Relaxed structures from a DFT study of interstitial F in amorphous In-Ga-Zn oxide (In:Ga:Zn = 3:1:2)

They can include metastable forms and reference structures, such as a clean host or a free molecule. Learned potentials proposed many of the starting structures, and made any amorphous part.

A periodic cell (FGa12In36O96Zn24, charge -1), relaxed in r2SCAN:
169
Lattice="12.8635 0 0 0 12.8635 0 0 0 12.8635" pbc="T T T"
In 9.879 7.794 0.033
Ga 11.988 9.962 0.144
O 10.097 9.807 0.233
In 3.658 12.262 0.197
O 6.429 1.418 0.317
Zn 3.088 5.774 0.295
O 12.013 8.002 0.334
Zn 4.137 8.789 0.261
O 6.086 8.832 0.311
In 12.74 4.605 0.415
O 10.877 3.338 0.489
O 1.354 3.247 0.725
O 4.367 4.094 0.763
O 1.228 6.361 0.768
O 2.991 10.309 0.824
O 3.465 1.284 1.016
Zn 8.299 1.34 1.16
In 6.892 10.652 1.181
O 7.905 3.449 1.293
In 6.315 6.85 1.275
O 4.188 7.088 1.253
In 9.579 4.776 1.386
O 8.472 12.05 1.351
O 8.507 6.831 1.481
O 0.093 0.628 1.591
O 5.254 11.891 1.595
Zn 11.551 2.011 1.706
O -0.001 10.473 1.72
Zn 1.785 1.818 1.934
O 11.537 5.49 2.01
In 5.4 1.039 2.137
In 12.671 7.326 2.223
Ga 1.757 10.183 2.179
O 9.902 1.105 2.523
Ga 4.392 4.284 2.573
O 7.701 9.424 2.65
O 6.033 5.301 2.843
O 10.662 8.181 2.833
Ga 8.844 7.994 2.934
O 1.727 8.507 2.949
Ga 9.209 12.245 2.979
O 2.936 5.198 3.139
In 3.401 7.225 3.204
O 7.184 1.399 3.343
O 4.868 2.696 3.331
In 12.608 12.195 3.271
O 12.041 2.892 3.407
In 7.337 3.51 3.352
O 1.766 11.577 3.43
O 9.448 4.041 3.477
O 10.727 11.467 3.642
O 2.043 2.084 3.779
O 0.159 6.605 4.146
O 5.164 7.787 4.066
Zn 10.953 9.566 4.107
In 11.409 4.967 4.156
O 7.978 11.815 4.298
In 10.312 2.081 4.386
O 8.023 7.315 4.392
Zn 7.395 9.934 4.505
Zn 1.686 5.277 4.638
Zn 3.681 1.98 4.734
Ga 0.536 2.334 4.743
O 12.407 0.684 4.925
In 6.376 6.173 4.918
O 3.992 12.806 5.046
Zn 7.413 0.598 5.141
Ga 2.604 11.599 5.07
O 6.746 4.099 5.238
In 1.123 8.297 5.224
O 12.541 9.747 5.186
O 0.24 4.192 5.335
O 9.326 9.649 5.252
O 2.754 6.991 5.352
O 10.387 6.186 5.576
O 2.797 9.807 5.565
O 9.328 0.832 5.727
Zn 9.53 11.616 5.753
O 10.613 3.358 6.032
F 2.882 4.36 5.987
In 4.452 8.538 5.958
O 6.219 9.638 5.977
In 8.978 7.851 6.225
O 4.379 2.351 6.531
O 1.195 2.024 6.584
O 7.891 6.089 6.737
O 5.237 6.637 6.696
O 1.763 11.963 6.707
Zn 11.707 6.733 6.798
O 6.596 0.828 6.95
In 6.327 3.091 6.965
Zn 11.846 9.846 6.991
In 0.018 0.195 7.117
In 4.48 0.232 7.061
In 9.442 4.777 7.09
Zn 3.364 6.061 7.071
O 0.547 7.396 7.117
O 11.159 11.672 7.148
In 12.425 3.562 7.251
Zn 9.837 1.718 7.471
O 10.617 8.373 7.508
O 8.393 11.422 7.456
In 2.702 2.939 7.8
O 8.391 3.06 7.78
O 3.417 8.45 7.927
In 6.723 10.155 7.886
In 2.426 10.338 7.901
O 4.519 11.171 7.883
O 11.718 1.71 8.014
O 11.345 5.215 8.024
In 6.633 6.454 8.327
O 7.797 8.397 8.252
Ga 7.484 0.175 8.538
O 0.369 9.806 8.512
Ga 9.91 11.686 8.54
O 3.237 4.86 8.572
O 3.49 1.073 8.747
O 6.164 4.292 8.688
O 0.896 3.599 8.883
Ga 0.258 7.974 8.851
O 9.277 0.493 8.999
O 9.041 6.04 9.372
In 9.667 8.35 9.427
O 6.607 11.618 9.361
O 0.298 12.663 9.361
Zn 7.552 3.126 9.571
O 6.733 1.341 9.835
O 1.589 7.142 9.818
Zn 1.628 5.093 9.944
In 3.782 7.924 9.922
O 10.32 10.508 9.882
O 2.839 10.998 9.933
Ga 4.775 11.209 9.856
In 12.761 2.006 9.964
O 5.377 6.587 9.966
O 11.637 7.546 9.963
Zn 2.144 0.065 10.108
Zn 4.789 1.439 10.136
O 10.983 3.352 10.097
Zn 4.589 4.755 10.055
Zn 12.383 10.945 10.085
In 11.078 5.428 10.16
O 5.309 9.454 10.193
O 1.911 1.865 10.845
O 4.852 3.065 11.13
In 8.071 5.85 11.198
O 8.466 8.09 11.236
O 4.763 12.529 11.249
O 8.13 3.642 11.302
O 12.853 5.379 11.329
Zn 6.877 9.277 11.32
O 2.943 5.009 11.399
O 0.239 9.597 11.466
Zn 6.858 0.19 11.597
In 10.021 2.42 11.603
Zn 2.039 10.271 11.614
O 2.851 8.41 11.738
O 12.006 1.45 11.808
In 0.72 7.422 11.786
O 7.435 11.101 11.969
O 8.912 0.777 12.115
O 9.958 5.801 12.225
In 9.5 11.613 12.233
O 11.651 11.682 12.217
O 1.691 12.221 12.163
In 2.977 2.977 12.253
O 6.52 5.628 12.486
Ga 0.061 0.111 12.619
In 6.322 3.505 12.646

A periodic cell (FGa12In36O96Zn24, charge -1), relaxed in HSE06:
169
Lattice="12.8635 0 0 0 12.8635 0 0 0 12.8635" pbc="T T T"
In 9.87 7.805 0.062
O 10.097 9.81 0.248
Ga 11.985 9.966 0.15
In 3.654 12.269 0.194
O 6.438 1.448 0.318
Zn 3.075 5.776 0.295
O 12.006 8.008 0.336
Zn 4.128 8.792 0.265
O 6.084 8.842 0.326
In 12.74 4.612 0.399
O 10.886 3.341 0.495
O 1.357 3.265 0.711
O 1.211 6.371 0.744
O 4.378 4.096 0.757
O 3 10.325 0.837
O 3.463 1.287 0.999
Zn 8.295 1.372 1.188
In 6.308 6.841 1.245
In 6.871 10.658 1.201
O 7.902 3.486 1.295
O 4.193 7.089 1.256
In 9.591 4.782 1.39
O 8.452 12.051 1.388
O 8.48 6.846 1.489
O 0.093 0.631 1.59
O 5.258 11.925 1.584
Zn 11.554 2.015 1.715
O 0.011 10.475 1.716
Zn 1.788 1.838 1.926
O 11.549 5.477 2.008
In 5.398 1.069 2.111
In 12.666 7.315 2.209
Ga 1.76 10.179 2.185
O 9.9 1.108 2.534
Ga 4.399 4.291 2.563
O 7.675 9.435 2.668
O 6.03 5.31 2.841
O 10.635 8.171 2.817
Ga 8.815 8.005 2.941
O 1.739 8.499 2.942
Ga 9.219 12.251 2.998
O 2.948 5.211 3.127
In 3.404 7.229 3.207
O 7.175 1.434 3.337
O 4.847 2.694 3.315
In 7.344 3.537 3.349
In 12.617 12.202 3.262
O 12.034 2.891 3.418
O 1.753 11.559 3.447
O 9.451 4.041 3.474
O 10.744 11.466 3.624
O 2.034 2.095 3.775
In 11.427 4.966 4.145
O 0.164 6.598 4.119
O 5.142 7.784 4.093
Zn 10.949 9.56 4.089
O 7.988 11.824 4.31
In 10.308 2.094 4.379
O 8.013 7.312 4.404
Zn 7.386 9.946 4.527
Zn 1.687 5.269 4.623
Zn 3.675 1.973 4.732
Ga 0.533 2.327 4.746
O 12.426 0.673 4.918
In 6.366 6.186 4.912
Zn 7.426 0.613 5.133
Ga 2.589 11.586 5.087
O 3.963 12.804 5.078
O 6.744 4.118 5.233
In 1.122 8.275 5.225
O 9.319 9.633 5.244
O 12.527 9.69 5.186
O 0.236 4.186 5.337
O 2.749 6.979 5.354
O 10.393 6.163 5.557
O 2.791 9.795 5.568
O 9.338 0.838 5.707
Zn 9.533 11.608 5.753
O 10.618 3.338 6.029
F 2.886 4.338 5.96
In 4.437 8.537 5.975
O 6.197 9.642 5.997
In 8.988 7.836 6.216
O 4.389 2.353 6.534
O 1.191 2.018 6.587
O 5.245 6.637 6.691
O 1.724 11.934 6.706
O 7.913 6.092 6.762
Zn 11.686 6.716 6.817
O 6.599 0.839 6.951
In 6.325 3.107 6.957
In 9.442 4.756 7.042
Zn 3.394 6.007 7.043
Zn 11.848 9.828 6.992
In 0.01 0.191 7.116
In 4.496 0.244 7.067
O 0.535 7.377 7.107
O 11.16 11.662 7.136
In 12.425 3.549 7.248
O 8.391 11.411 7.445
Zn 9.837 1.711 7.464
O 10.602 8.351 7.498
In 2.696 2.914 7.802
O 8.389 3.063 7.763
O 3.427 8.488 7.942
In 6.742 10.148 7.887
In 2.431 10.354 7.911
O 4.507 11.2 7.896
O 11.723 1.706 8.014
O 11.321 5.18 8.01
In 6.63 6.46 8.323
O 7.791 8.39 8.266
Ga 7.481 0.171 8.535
O 0.387 9.786 8.499
Ga 9.906 11.668 8.525
O 3.236 4.82 8.553
O 3.501 1.084 8.742
O 6.178 4.299 8.674
Ga 0.282 7.958 8.836
O 0.888 3.588 8.877
O 9.273 0.473 8.975
O 6.61 11.607 9.346
O 9.077 6.061 9.418
In 9.676 8.328 9.427
O 0.294 12.66 9.357
Zn 7.553 3.126 9.565
O 6.743 1.332 9.841
O 1.598 7.138 9.823
O 10.355 10.465 9.816
Zn 1.634 5.087 9.938
O 5.343 6.592 9.923
O 11.655 7.528 9.932
In 3.786 7.952 9.924
O 2.839 11.002 9.937
Ga 4.777 11.21 9.855
In 12.763 2.001 9.963
Zn 4.582 4.757 10.043
Zn 2.137 0.063 10.112
Zn 4.795 1.438 10.145
O 10.996 3.351 10.12
In 11.087 5.42 10.137
Zn 12.379 10.917 10.053
O 5.309 9.466 10.223
O 1.914 1.867 10.844
O 4.857 3.071 11.13
In 8.114 5.849 11.224
O 8.486 8.098 11.249
O 8.141 3.646 11.297
O 12.837 5.389 11.325
Zn 6.893 9.293 11.342
O 4.76 12.528 11.251
O 2.936 4.996 11.4
O 0.227 9.601 11.471
Zn 6.866 0.2 11.611
In 10.039 2.426 11.62
Zn 2.03 10.271 11.614
O 2.848 8.417 11.733
O 12.014 1.443 11.798
In 0.698 7.427 11.771
O 7.45 11.12 12.001
O 8.935 0.798 12.158
In 2.977 2.982 12.243
O 1.687 12.22 12.172
O 9.962 5.812 12.275
In 9.493 11.642 12.34
O 11.627 11.689 12.256
O 6.528 5.636 12.458
Ga 0.054 0.105 12.62
In 6.329 3.521 12.633
